Relaxed point defects in LaNaTiO4 (P4/nmm)

Each is one defect in a periodic cell, named by the atoms that it adds and removes. Nearby atoms may have rearranged, and its site needn't be the most stable one. Unless it was free, the lattice is the bulk crystal's, which may come from another functional.

La in place of one Na atom (La17Na15O64Ti16, charge +1, atomic moments summing to 0.9 μB), loosely relaxed in r2SCAN:
112
Lattice="7.5125 7.5125 0 -7.5125 7.5125 0 0 0 13.1201" pbc="T T T"
O 0.94 0.942 0.937
O -2.815 4.7 0.93
O 0.937 4.667 0.919
O -2.847 8.453 0.918
O 0.941 8.451 0.932
O 4.722 8.451 0.92
O -2.814 12.205 0.927
O 0.938 12.236 0.921
La -0.943 2.816 1.436
La -4.701 6.578 1.436
La -0.94 6.573 1.438
La 2.82 6.571 1.435
La 6.576 6.576 1.434
La -4.696 10.327 1.439
La -0.938 10.335 1.437
La 2.825 10.331 1.431
O -2.812 2.817 3.145
O -4.696 4.702 3.141
O -0.939 4.69 3.143
O 2.816 4.69 3.142
O -2.824 6.575 3.144
O 0.939 6.569 3.138
O 4.702 6.575 3.141
O -0.945 8.453 3.135
O 2.822 8.453 3.136
O -2.823 10.33 3.145
O 0.941 10.336 3.136
O -0.938 12.216 3.143
O -0.925 0.94 3.158
O 0.938 2.804 3.161
O -6.574 6.588 3.163
O -4.71 8.452 3.161
Ti 0.939 0.94 3.638
Ti -2.817 4.696 3.612
Ti 0.939 4.695 3.624
Ti 4.696 4.697 3.611
Ti -2.819 8.453 3.625
Ti 0.938 8.453 3.605
Ti 4.696 8.452 3.622
Ti 0.938 12.209 3.623
O 0.932 0.938 5.445
Na -1.038 2.909 5.442
Na 2.91 2.929 5.446
O -2.819 4.695 5.369
O 0.939 4.7 5.373
O 4.695 4.7 5.369
Na -4.602 6.471 5.445
Na 6.484 6.486 5.441
O -2.812 8.45 5.374
O 0.938 8.454 5.354
O 4.69 8.451 5.372
O 0.941 12.201 5.373
Na -0.923 6.598 5.458
Na 2.797 6.595 5.457
Na -0.924 10.308 5.457
Na 2.796 10.313 5.458
Na 0.932 8.447 7.625
O -0.845 2.722 7.746
O 2.723 2.724 7.744
Na -2.818 4.675 7.657
Na 4.708 4.716 7.657
Na 0.94 4.809 7.651
O -0.935 6.576 7.73
O 2.811 6.582 7.731
O -4.796 6.671 7.746
Na -2.71 8.455 7.653
Na 4.583 8.455 7.651
O -0.933 10.328 7.731
O 2.812 10.32 7.732
Na 0.938 12.099 7.652
O -0.84 14.18 7.747
La 0.943 0.943 7.793
Ti -0.967 2.846 9.542
Ti 2.846 2.846 9.539
Ti -4.666 6.546 9.541
Ti 6.545 6.545 9.544
Ti -0.93 6.583 9.488
Ti 2.806 6.585 9.49
Ti -0.929 10.32 9.49
Ti 2.806 10.318 9.49
O -0.903 0.939 9.919
O 0.94 2.78 9.931
O -6.573 6.612 9.933
O -4.73 8.453 9.922
O -0.939 4.702 9.962
O 2.817 4.702 9.959
O -2.81 6.574 9.972
O 0.938 6.572 9.981
O 4.688 6.576 9.969
O -0.938 8.451 9.968
O 2.817 8.451 9.974
O -2.811 10.33 9.972
O 0.939 10.332 9.984
O 4.688 10.328 9.969
O -0.937 12.202 9.962
O 2.816 12.202 9.955
La 0.938 0.937 11.697
La -2.819 4.695 11.682
La 0.94 4.705 11.669
La 4.695 4.7 11.68
La -2.805 8.45 11.666
La 0.94 8.453 11.671
La 4.683 8.453 11.673
La 0.941 12.198 11.672
O -0.929 2.808 12.144
O 2.81 2.81 12.146
O -4.701 6.58 12.146
O 6.579 6.583 12.144
O -0.942 6.573 12.193
O 2.819 6.567 12.192
O -0.946 10.331 12.193
O 2.82 10.338 12.191

La in place of one Ti atom (La17Na16O64Ti15, charge -1), loosely relaxed in r2SCAN:
112
Lattice="7.5125 7.5125 0 -7.5125 7.5125 0 0 0 13.1201" pbc="T T T"
O 0.821 0.971 0.786
O -2.833 4.731 0.918
O 1.003 4.748 0.88
O 4.669 4.691 0.917
O -2.576 8.433 0.856
O 4.681 8.432 0.883
O 0.88 8.467 0.93
O 1.003 12.104 0.876
La -0.887 2.778 1.444
La 2.823 2.859 1.411
La -4.665 6.526 1.405
La -0.924 6.6 1.433
La 2.82 6.591 1.425
La 6.607 6.615 1.439
La -0.914 10.3 1.434
La 2.807 10.312 1.425
O -4.53 8.447 2.762
O 0.991 2.923 3.024
O 0.989 13.974 2.965
O -2.812 2.814 3.088
O -0.916 4.705 3.12
O 0.94 6.586 3.143
O 4.699 6.576 3.112
O 6.499 8.449 3.085
O 2.802 8.453 3.085
O -0.919 12.199 3.112
O 2.85 4.734 3.156
O -2.802 6.555 3.184
O -2.803 10.346 3.156
O 0.939 10.318 3.176
O 2.851 12.17 3.156
O -0.953 8.45 3.307
Ti -2.775 4.666 3.589
Ti 0.97 4.699 3.611
Ti -2.879 8.452 3.607
Ti 4.684 8.453 3.588
Ti -2.777 12.231 3.584
Ti 0.968 12.212 3.599
Ti 0.942 8.45 3.651
La -6.447 8.433 4.182
O -3.351 8.464 5.322
O 4.564 8.464 5.346
O -2.76 4.627 5.355
O 0.996 4.67 5.376
Na -0.813 6.439 5.443
O 1.031 8.434 5.405
Na -0.836 10.472 5.425
O -2.752 12.244 5.351
O 0.984 12.295 5.363
Na 2.828 6.632 5.468
Na 2.835 10.265 5.463
Na -1.181 2.781 5.628
Na 3.055 3.186 5.574
Na -4.444 6.2 5.577
Na 6.316 6.597 5.633
O 0.135 0.929 6.03
Na -2.936 8.446 7.588
Na 4.9 8.448 7.615
Na 0.891 12.297 7.643
Na 0.901 4.613 7.656
Na -2.805 4.679 7.665
O 2.891 6.511 7.734
O -0.985 6.567 7.707
Na 0.983 8.452 7.666
O -0.952 10.337 7.703
O 2.851 10.39 7.729
Na -2.813 12.204 7.66
O 2.863 2.908 7.762
O -1.082 3.042 7.822
O -4.62 6.482 7.762
O -1.12 13.861 7.826
Na -6.53 8.454 7.993
Ti 2.833 2.84 9.512
Ti -0.969 2.859 9.542
Ti -4.676 6.546 9.511
Ti -0.941 6.581 9.461
Ti 2.832 6.567 9.479
Ti -0.936 10.32 9.458
Ti 2.825 10.333 9.475
Ti -0.975 14.041 9.543
O 0.939 2.832 9.923
O 0.944 6.579 9.891
O -4.698 8.45 9.876
O -0.93 8.451 9.941
O 2.826 8.45 9.905
O 6.558 8.45 9.864
O 0.943 10.319 9.922
O 0.938 14.068 9.892
O -4.684 4.685 10.016
O -0.941 4.733 10.017
O 2.828 4.702 10.018
O -2.804 6.574 9.989
O -2.803 10.327 9.958
O 4.677 10.345 10.026
O -0.939 12.167 10.018
O 4.679 6.557 10.061
La 0.929 0.941 11.632
La -2.801 4.706 11.685
La 0.937 4.727 11.663
La -2.788 8.449 11.657
La 0.942 8.451 11.664
La 4.683 8.454 11.668
La -2.803 12.19 11.687
La 0.944 12.172 11.662
O -0.949 2.837 12.139
O -4.7 6.617 12.142
O -4.65 10.281 12.144
O -0.894 14.064 12.139
O -0.878 6.563 12.17
O 2.748 6.638 12.173
O -0.933 10.338 12.172
O 2.802 10.263 12.174

Ti in place of one O atom (La16Na16O63Ti17, charge +2, atomic moments summing to 1.7 μB), loosely relaxed in r2SCAN:
112
Lattice="7.5125 7.5125 0 -7.5125 7.5125 0 0 0 13.1201" pbc="T T T"
O -2.974 4.707 0.896
O 0.931 4.731 0.892
O 4.701 4.731 0.892
O 0.946 8.547 0.925
O 4.687 8.548 0.925
O 1.096 12.22 0.895
O -6.518 8.431 1.062
O -2.875 8.43 1.062
La 2.817 2.939 1.35
La -4.695 6.521 1.282
La -0.996 2.892 1.425
La -0.965 6.583 1.418
La 2.817 6.652 1.408
La 2.817 10.347 1.398
La -0.885 10.406 1.424
La -0.916 14.095 1.419
O -0.922 0.96 3.108
O 1.013 2.882 3.105
O -0.953 4.758 3.094
O 2.817 4.806 3.09
O 0.916 6.623 3.066
O 4.718 6.623 3.067
O -0.956 8.472 3.107
O -2.891 10.394 3.104
O -0.926 12.27 3.093
O -2.853 2.886 3.192
O -6.346 6.552 3.212
O -3.045 6.551 3.212
O 2.817 8.485 3.173
O 0.973 10.398 3.194
Ti 0.991 1.013 3.37
Ti -2.869 8.526 3.368
Ti 0.949 4.762 3.57
Ti 4.685 4.761 3.57
Ti 0.917 8.475 3.585
Ti 4.717 8.476 3.585
Ti -2.77 4.695 3.831
Ti 0.891 12.21 3.83
O -4.696 4.764 4.052
Ti -4.694 7.092 4.541
O -6.148 8.382 5.177
O -3.237 8.381 5.176
O 0.968 4.751 5.322
O 4.666 4.752 5.321
O 0.903 8.41 5.339
O 4.733 8.41 5.339
Na 2.818 2.86 5.433
Na 2.816 6.527 5.448
Na 2.818 9.831 5.37
Na -0.836 2.836 5.462
O -2.393 4.686 5.538
Na -0.779 6.539 5.498
Na 6.412 6.538 5.498
Na -1.042 10.349 5.462
O 0.515 12.201 5.538
Na -4.694 4.81 6.369
Na -6.462 8.378 7.464
Na -2.924 8.382 7.465
Na 1.059 4.692 7.616
Na 4.574 4.691 7.614
Na 0.879 8.45 7.623
Na 4.765 8.463 7.623
O 2.815 10.406 7.602
O -0.797 2.746 7.728
O 2.815 2.873 7.742
O 2.817 6.548 7.725
O -4.691 6.627 7.668
O -0.906 6.698 7.746
O 6.541 6.693 7.746
O -1.082 10.262 7.729
Na -2.316 4.689 7.778
Na 0.445 12.191 7.777
Ti -4.695 6.594 9.429
Ti 2.818 10.371 9.364
Ti -0.886 2.808 9.474
Ti 2.817 2.839 9.493
Ti -0.924 6.633 9.491
Ti 2.818 6.609 9.472
Ti 6.56 6.631 9.49
Ti -0.993 10.32 9.474
O -2.805 2.853 9.852
O -4.694 4.715 9.929
O -0.923 4.721 9.874
O -6.572 6.596 9.932
O -2.817 6.595 9.932
O -4.695 8.466 9.93
O 2.818 8.509 9.865
O 0.928 10.363 9.851
O -0.955 12.233 9.875
O 0.954 2.832 10.031
O 2.818 4.729 9.969
O 0.943 6.631 9.986
O 4.692 6.629 9.986
O -2.833 10.346 10.031
O -0.929 0.97 10.05
O -0.949 8.484 10.052
La -2.809 4.698 11.601
La 0.923 4.745 11.648
La 4.712 4.744 11.649
La 0.982 8.521 11.646
La 4.654 8.521 11.645
La 0.932 12.211 11.598
La -6.551 8.461 11.665
La -2.84 8.46 11.665
O -4.696 6.66 12.107
O 2.816 10.304 12.146
O -0.985 2.901 12.191
O -0.994 6.556 12.191
O 2.817 6.67 12.165
O -4.696 10.304 12.162
O -0.894 10.413 12.191
O -0.884 14.07 12.191

Ti in place of one O atom (La16Na16O63Ti17, charge +4), relaxed in r2SCAN:
112
Lattice="7.5125 7.5125 0 -7.5125 7.5125 0 0 0 13.1201" pbc="T T T"
O 0.88 4.744 0.896
O -2.781 4.75 0.926
O 0.931 8.515 0.928
O 4.703 8.515 0.929
O -2.76 12.255 0.895
O 0.902 12.262 0.926
O -6.39 8.382 1.276
O -3 8.384 1.278
La -1.026 2.931 1.389
La 2.819 2.958 1.355
La -4.694 6.416 1.368
La 6.523 6.549 1.366
La -0.89 6.552 1.368
La 2.817 6.633 1.392
La 2.817 10.291 1.42
La -0.854 10.442 1.389
O 0.94 2.873 3.083
O 2.818 4.725 3.114
O 0.971 6.599 3.076
O 4.664 6.598 3.075
O -2.818 10.385 3.087
O -2.704 2.806 3.175
O -0.997 4.837 3.194
O -0.975 8.326 3.195
O 6.609 8.324 3.194
O 2.818 8.514 3.181
O 0.827 10.319 3.173
O 2.818 11.989 3.188
O -0.881 12.349 3.195
Ti 0.902 1.023 3.289
Ti -2.78 8.536 3.29
O -6.134 6.602 3.44
O -3.258 6.603 3.44
Ti 0.939 4.763 3.595
Ti 4.696 4.763 3.598
Ti 0.944 8.445 3.613
Ti 4.692 8.444 3.613
Ti -2.847 4.659 3.716
Ti 0.97 12.17 3.716
Ti -4.698 7.336 4.783
O -6.133 8.502 5.157
O -3.262 8.501 5.158
O 4.675 4.75 5.339
O 0.962 4.75 5.337
Na -0.956 2.857 5.449
Na -0.798 6.549 5.446
Na 6.441 6.555 5.447
O 0.934 8.397 5.356
O 4.703 8.398 5.357
Na 2.817 9.872 5.439
Na 2.815 2.979 5.452
O -2.785 4.588 5.465
Na 2.819 6.539 5.484
Na -0.926 10.372 5.45
O 0.909 12.1 5.465
Na -4.693 4.8 6.616
Na 0.997 1.004 7.495
Na -2.875 8.509 7.495
Na 1.049 4.712 7.63
Na 4.583 4.712 7.635
O -4.698 6.791 7.594
Na 0.902 8.437 7.643
Na 4.729 8.438 7.645
O 2.819 10.299 7.644
O -0.826 2.795 7.718
O 2.817 2.868 7.741
Na -2.279 4.681 7.71
O -0.913 6.645 7.712
O 2.816 6.572 7.741
O 6.554 6.643 7.712
O -1.057 10.307 7.718
Na 0.403 12.191 7.71
Ti -4.696 6.633 9.359
Ti 2.817 10.358 9.392
Ti -0.9 2.817 9.468
Ti 2.816 2.843 9.486
Ti -0.929 6.628 9.461
Ti 2.817 6.616 9.482
Ti 6.565 6.627 9.461
Ti -0.978 10.329 9.468
O -4.694 4.744 9.805
O -2.806 2.85 9.887
O -0.94 4.726 9.896
O -6.56 6.616 9.909
O -2.83 6.616 9.906
O 2.818 8.501 9.942
O 0.928 10.361 9.888
O -0.938 12.238 9.897
O -0.921 0.97 9.995
O 0.953 2.83 10.015
O 2.817 4.722 9.961
O 0.934 6.622 9.967
O 4.701 6.622 9.967
O -4.695 8.47 9.979
O -0.956 8.483 9.995
O -2.831 10.343 10.013
La -2.836 4.724 11.58
La 0.925 4.741 11.617
La 4.709 4.742 11.616
La -6.553 8.449 11.624
La -2.837 8.446 11.624
La 0.947 8.51 11.632
La 4.687 8.51 11.633
La 0.96 12.234 11.579
O -0.936 2.831 12.194
O -4.695 6.581 12.153
O -0.999 6.634 12.173
O 2.816 6.612 12.169
O -4.696 10.315 12.206
O -0.943 10.344 12.194
O 2.818 10.429 12.161
O -0.878 14.145 12.174

Ti in place of one O atom (La16Na16O63Ti17, charge +6), loosely relaxed in r2SCAN:
112
Lattice="7.5125 7.5125 0 -7.5125 7.5125 0 0 0 13.1201" pbc="T T T"
O -2.921 4.644 0.923
O 1.048 4.68 0.92
O 4.594 4.744 0.924
O 0.879 8.45 0.881
O -2.737 8.453 0.898
O 1.047 12.229 0.919
O 0.593 0.94 1.424
La 2.845 2.906 1.401
La -0.945 2.979 1.369
La -4.666 6.488 1.402
La 2.784 6.528 1.382
La -0.94 6.648 1.394
O 4.937 8.454 1.406
La -0.937 10.257 1.394
La 2.781 10.376 1.382
La -0.944 13.927 1.37
O -0.928 4.813 3.076
O -2.869 6.603 3.088
O 0.983 6.624 3.075
O -4.749 8.453 3.132
O -2.869 10.301 3.087
O 0.984 10.28 3.074
O -0.927 12.089 3.075
O 2.838 4.739 3.188
O -0.948 8.452 3.247
O 2.86 8.45 3.198
O 2.836 12.167 3.187
O -2.567 2.79 3.313
O 0.792 2.825 3.267
O 4.953 6.602 3.319
Ti -6.512 8.452 3.341
O 0.789 14.08 3.269
Ti 4.614 8.451 3.386
Ti -2.796 4.75 3.602
Ti 0.946 4.773 3.592
Ti -2.807 8.452 3.629
Ti 0.946 12.132 3.593
Ti -2.795 12.153 3.604
Ti 0.905 8.453 3.654
Na -0.899 3.397 5.231
Na -0.898 13.507 5.232
O 0.348 0.943 5.292
O -2.75 4.828 5.346
O 0.901 4.844 5.337
O -2.747 12.072 5.347
O 0.903 12.061 5.338
Na -4.536 6.442 5.447
Na 2.696 6.46 5.442
O -2.921 8.453 5.361
O 0.996 8.454 5.388
O 4.999 8.457 5.426
Na -4.535 10.462 5.447
Na 2.714 10.454 5.442
Na -0.943 6.63 5.498
Na -0.944 10.267 5.497
Ti 6.482 8.455 6.455
O -0.949 2.47 7.513
O 6.56 6.925 7.511
Na -2.903 4.816 7.627
Na 1 4.827 7.622
Na -5.939 8.45 7.629
Na -2.696 8.453 7.622
Na 0.737 8.45 7.646
Na 3.865 8.451 7.564
Na -2.902 12.083 7.629
Na 0.99 12.059 7.621
O 2.855 2.875 7.716
O -4.658 6.513 7.716
O 2.754 6.47 7.724
O -0.958 6.692 7.748
O -0.957 10.203 7.749
O 2.754 10.433 7.725
Ti -0.953 2.763 9.395
Ti 6.56 6.627 9.392
Ti 2.828 2.836 9.465
Ti 2.783 6.541 9.472
Ti -4.686 6.552 9.465
Ti -0.955 6.584 9.483
Ti -0.956 10.315 9.484
Ti 2.785 10.361 9.473
O -0.95 4.621 9.715
O -0.951 12.281 9.711
O 2.813 8.451 9.832
O 0.899 2.781 9.87
O 4.714 6.601 9.88
O -4.716 8.451 9.862
O 4.714 10.3 9.883
O 0.897 14.121 9.872
O 2.807 4.688 10.035
O 0.927 6.549 9.983
O -2.832 6.553 9.987
O -0.949 8.45 10.034
O 6.561 8.451 10.02
O -2.832 10.349 9.989
O 0.927 10.353 9.98
O 2.806 12.214 10.036
La -2.778 4.663 11.618
La 0.886 4.661 11.623
La -6.561 8.452 11.593
La -2.876 8.451 11.642
La 0.978 8.452 11.625
La 4.662 8.451 11.589
La -2.777 12.24 11.618
La 0.886 12.239 11.621
O -0.944 2.871 12.139
O -0.948 6.391 12.15
O -0.95 10.512 12.149
O -0.943 14.031 12.139
O -4.816 6.717 12.2
O 2.913 6.714 12.173
O -4.817 10.185 12.2
O 2.914 10.186 12.174

Ti in place of one O atom (La16Na16O63Ti17, charge -2), loosely relaxed in r2SCAN:
112
Lattice="7.5125 7.5125 0 -7.5125 7.5125 0 0 0 13.1201" pbc="T T T"
O 0.948 11.936 0.771
O -2.855 4.698 0.876
O 0.96 4.684 0.908
O 4.701 4.706 0.879
O -2.767 8.444 0.932
O 4.666 8.447 0.926
O 0.924 8.481 0.919
La -4.619 6.335 1.239
La -1.028 13.85 1.238
La -0.936 2.858 1.446
La 2.796 2.864 1.448
La -0.955 6.622 1.442
La 2.831 6.618 1.442
La -0.901 10.305 1.437
La 2.778 10.301 1.435
Ti -6.576 7.585 2.125
O 0.936 6.642 3.027
O -0.743 0.936 3.113
O -2.76 2.828 3.135
O -0.964 4.785 3.138
O -2.885 6.589 3.113
O 4.756 6.583 3.112
O -4.899 8.457 3.111
O -2.882 10.343 3.126
O 0.939 10.338 3.144
O -0.91 12.21 3.136
O 2.786 12.209 3.148
O 0.924 2.964 3.227
O 2.832 4.785 3.177
O -0.983 8.459 3.206
O 2.86 8.455 3.187
Ti -2.842 4.718 3.612
Ti 0.933 4.815 3.643
Ti 4.789 8.447 3.572
Ti -2.91 8.452 3.565
Ti 0.942 8.513 3.611
Ti -2.793 12.227 3.616
Ti 0.937 12.399 3.697
Ti 0.938 1.255 4.177
O -6.575 6.811 4.22
O -2.944 8.444 5.319
O 4.794 8.412 5.321
O -2.831 4.727 5.367
O 0.887 4.977 5.383
Na 2.799 6.674 5.448
O 0.953 8.456 5.367
Na -0.814 10.355 5.425
Na 2.707 10.367 5.411
O 0.931 11.988 5.446
O -2.77 12.219 5.371
Na -4.603 6.51 5.473
Na -0.921 6.676 5.451
Na -1.027 13.985 5.48
Na -1.012 3.097 5.57
Na -4.492 10.478 5.569
O 0.972 1.796 5.85
Na 1.013 4.571 7.604
Na -2.842 8.446 7.603
Na 0.932 8.427 7.626
Na 4.759 8.482 7.584
Na -2.858 4.699 7.651
O 2.842 6.524 7.711
O -4.653 6.559 7.729
O -0.989 6.589 7.712
O 6.536 6.595 7.734
O -1.003 10.194 7.698
O 2.88 10.24 7.694
Na -2.787 12.219 7.657
Na 0.951 12.247 7.667
O -1.109 2.884 7.773
Na -6.628 8.387 7.829
O -4.52 10.465 7.78
Ti -0.952 10.269 9.446
Ti 2.828 10.276 9.444
Ti -0.964 2.816 9.507
Ti -4.678 6.549 9.491
Ti 2.812 6.549 9.463
Ti -0.94 6.557 9.462
Ti -4.671 10.333 9.508
Ti -0.96 14.063 9.497
O -0.948 12.155 9.847
O 0.938 2.793 9.886
O 0.935 6.547 9.934
O -4.697 8.439 9.926
O 2.818 8.413 9.943
O 0.938 10.275 9.893
O 2.822 12.157 9.875
O 0.938 14.07 9.89
O -0.946 4.688 9.982
O 2.814 4.687 10.02
O -2.802 6.549 9.966
O 4.676 6.545 9.962
O -0.944 8.413 9.98
O 6.575 8.438 9.96
O -2.807 10.292 10.018
O 4.682 10.292 10.012
La -2.819 4.659 11.607
La -6.567 8.401 11.62
La 0.943 8.421 11.649
La 0.934 12.136 11.581
La -2.812 12.17 11.61
La 0.928 4.673 11.672
La -2.812 8.436 11.675
La 4.675 8.437 11.672
O -4.679 6.491 12
O -0.961 13.972 11.998
O -0.957 10.3 12.148
O 2.828 10.269 12.145
O -0.903 2.823 12.165
O 2.777 2.783 12.167
O -0.918 6.573 12.197
O 2.791 6.613 12.195

Ti in place of one O atom (La16Na16O63Ti17, charge +3, atomic moments summing to 0.9 μB), relaxed in r2SCAN:
112
Lattice="7.5125 7.5125 0 -7.5125 7.5125 0 0 0 13.1201" pbc="T T T"
O -2.955 4.668 0.897
O 0.926 4.761 0.893
O 4.709 4.76 0.893
O 0.93 8.546 0.938
O 4.705 8.546 0.939
O 1.078 12.182 0.897
O -6.431 8.449 1.158
O -2.957 8.45 1.159
La 2.819 2.976 1.327
La -4.693 6.49 1.259
La -1.033 2.91 1.415
La -0.924 6.569 1.418
La 2.818 6.649 1.401
La 6.56 6.566 1.417
La 2.818 10.333 1.385
La -0.845 10.421 1.415
O -0.932 0.946 3.135
O 1.021 2.865 3.099
O -0.944 4.745 3.1
O 2.818 4.786 3.085
O 0.931 6.619 3.095
O 4.707 6.618 3.093
O -0.944 8.457 3.138
O -2.896 10.377 3.101
O -0.933 12.258 3.099
O -2.864 2.887 3.224
O -6.353 6.541 3.17
O -3.038 6.54 3.171
O 2.818 8.484 3.168
O 0.986 10.399 3.225
Ti 0.929 1.021 3.292
Ti -2.805 8.533 3.293
Ti 0.955 4.76 3.573
Ti 4.681 4.76 3.574
Ti 0.943 8.477 3.61
Ti 4.694 8.476 3.608
Ti -2.768 4.709 3.839
Ti 0.89 12.222 3.839
O -4.695 4.812 4.076
Ti -4.696 7.095 4.465
O -6.1 8.336 5.087
O -3.291 8.336 5.087
O 0.978 4.737 5.321
O 4.659 4.736 5.321
Na 2.816 2.852 5.411
O 0.93 8.408 5.357
O 4.711 8.409 5.356
Na 2.822 9.868 5.394
Na -0.873 2.871 5.47
O -2.39 4.714 5.543
Na -0.733 6.513 5.512
Na 2.817 6.522 5.461
Na 6.364 6.512 5.514
Na -1.003 10.383 5.47
O 0.509 12.231 5.543
Na -4.699 4.853 6.39
Na -6.464 8.366 7.417
Na -2.929 8.369 7.417
Na 1.069 4.674 7.615
Na 4.558 4.668 7.615
Na 0.887 8.444 7.649
Na 4.75 8.445 7.648
O 2.817 10.434 7.606
O -0.801 2.749 7.723
O 2.815 2.842 7.733
O 2.817 6.542 7.721
O -4.695 6.659 7.682
O -0.92 6.707 7.745
O 6.555 6.705 7.746
O -1.082 10.264 7.723
Na -2.34 4.688 7.783
Na 0.452 12.196 7.781
Ti -4.695 6.603 9.438
Ti 2.817 10.377 9.363
Ti -0.884 2.805 9.466
Ti 2.816 2.828 9.485
Ti -0.927 6.636 9.487
Ti 2.818 6.608 9.464
Ti 6.561 6.636 9.488
Ti -0.995 10.318 9.466
O -2.804 2.854 9.855
O -4.695 4.721 9.935
O -0.925 4.722 9.875
O 2.818 4.723 9.95
O -6.573 6.6 9.944
O -2.817 6.599 9.944
O 2.818 8.51 9.853
O 0.926 10.365 9.855
O -0.954 12.234 9.877
O 0.956 2.833 10.028
O 0.942 6.63 9.984
O 4.693 6.629 9.985
O -4.695 8.468 9.973
O -2.834 10.345 10.028
O -0.93 0.972 10.055
O -0.947 8.485 10.055
La -2.808 4.697 11.592
La 0.925 4.747 11.633
La 4.709 4.746 11.634
La -6.557 8.466 11.647
La -2.832 8.462 11.648
La 0.977 8.519 11.639
La 4.657 8.519 11.639
La 0.93 12.207 11.59
O -4.697 6.655 12.112
O 2.816 10.287 12.143
O 2.818 2.822 12.168
O -0.966 2.894 12.205
O -1.013 6.573 12.212
O 2.817 6.673 12.163
O -0.913 10.404 12.204
O -0.863 14.088 12.212

Ti in place of one O atom (La16Na16O63Ti17, charge +5, atomic moments summing to 0.7 μB), relaxed in r2SCAN:
112
Lattice="7.5125 7.5125 0 -7.5125 7.5125 0 0 0 13.1201" pbc="T T T"
O -2.898 4.645 0.925
O 1.015 4.653 0.926
O 4.615 4.749 0.926
O -2.74 8.453 0.89
O 0.868 8.453 0.886
O 1.016 12.25 0.925
O 0.76 0.941 1.262
O 4.86 8.45 1.275
La -0.947 2.919 1.385
La 2.807 2.86 1.41
La -4.709 6.535 1.408
La 2.815 6.537 1.403
La -0.942 6.641 1.398
La -0.944 10.266 1.397
La 2.819 10.364 1.404
La -0.941 13.985 1.381
O -0.94 4.8 3.093
O -2.872 6.607 3.072
O 0.983 6.612 3.07
O -4.763 8.454 3.124
O -2.871 10.3 3.074
O 0.984 10.292 3.069
O -0.939 12.104 3.092
O 2.818 4.705 3.171
O 2.874 8.45 3.157
O 2.817 12.2 3.165
O -2.647 2.813 3.271
O 0.777 2.821 3.266
O 4.869 6.579 3.273
O -0.949 8.453 3.254
O 0.778 14.084 3.267
Ti 0.927 0.94 3.407
Ti 4.678 8.452 3.412
Ti -2.815 4.758 3.582
Ti 0.936 4.765 3.584
Ti -2.836 8.453 3.617
Ti 0.928 8.452 3.625
Ti -2.812 12.148 3.586
Ti 0.936 12.14 3.583
Na -0.924 3.406 5.231
Na -0.917 13.499 5.233
O -2.783 4.819 5.334
O 0.905 4.826 5.335
O -2.775 12.086 5.338
O 0.91 12.079 5.334
O 0.462 0.938 5.381
Na 2.94 2.96 5.444
Na -4.586 6.447 5.44
Na 2.695 6.458 5.438
O -2.928 8.455 5.357
O 1.019 8.453 5.365
O 5.055 8.457 5.41
Na 2.715 10.456 5.426
Na -0.964 6.655 5.458
Na -0.963 10.242 5.459
Ti 6.529 8.454 6.469
O -0.946 2.457 7.54
O 6.556 6.938 7.538
Na -2.904 4.819 7.622
Na 1.012 4.816 7.625
Na 0.749 8.446 7.618
Na 3.915 8.447 7.583
Na -5.896 8.452 7.633
Na -2.695 8.451 7.62
Na -2.903 12.082 7.627
Na 0.997 12.052 7.622
O 2.851 2.885 7.734
O -4.66 6.507 7.732
O 2.767 6.483 7.734
O -0.955 6.675 7.735
O -0.951 10.217 7.735
O 2.769 10.416 7.73
Ti -0.949 2.76 9.435
Ti 6.563 6.63 9.433
Ti 2.831 2.838 9.488
Ti -4.684 6.55 9.486
Ti 2.787 6.546 9.488
Ti -0.95 6.579 9.475
Ti -0.949 10.319 9.476
Ti 2.789 10.355 9.485
O -0.946 4.621 9.726
O -0.948 12.28 9.718
O 0.904 2.78 9.89
O -6.61 6.61 9.89
O 4.714 6.602 9.898
O -4.709 8.451 9.869
O 2.814 8.451 9.851
O 4.714 10.299 9.899
O 2.81 4.692 10.038
O 0.927 6.55 9.978
O -2.823 6.55 9.98
O -0.945 8.45 10.005
O -2.822 10.352 9.981
O 0.928 10.352 9.975
O 2.809 12.209 10.035
O 6.564 8.451 10.052
La -2.786 4.668 11.642
La 0.895 4.672 11.642
La -6.55 8.447 11.647
La -2.853 8.452 11.643
La 0.964 8.453 11.639
La 4.656 8.453 11.637
La -2.785 12.231 11.645
La 0.896 12.234 11.641
O -0.94 2.877 12.13
O -0.948 6.413 12.143
O -0.944 10.493 12.141
O -0.948 14.024 12.128
O -4.784 6.698 12.183
O 2.897 6.701 12.177
O -4.793 10.205 12.183
O 2.896 10.202 12.178
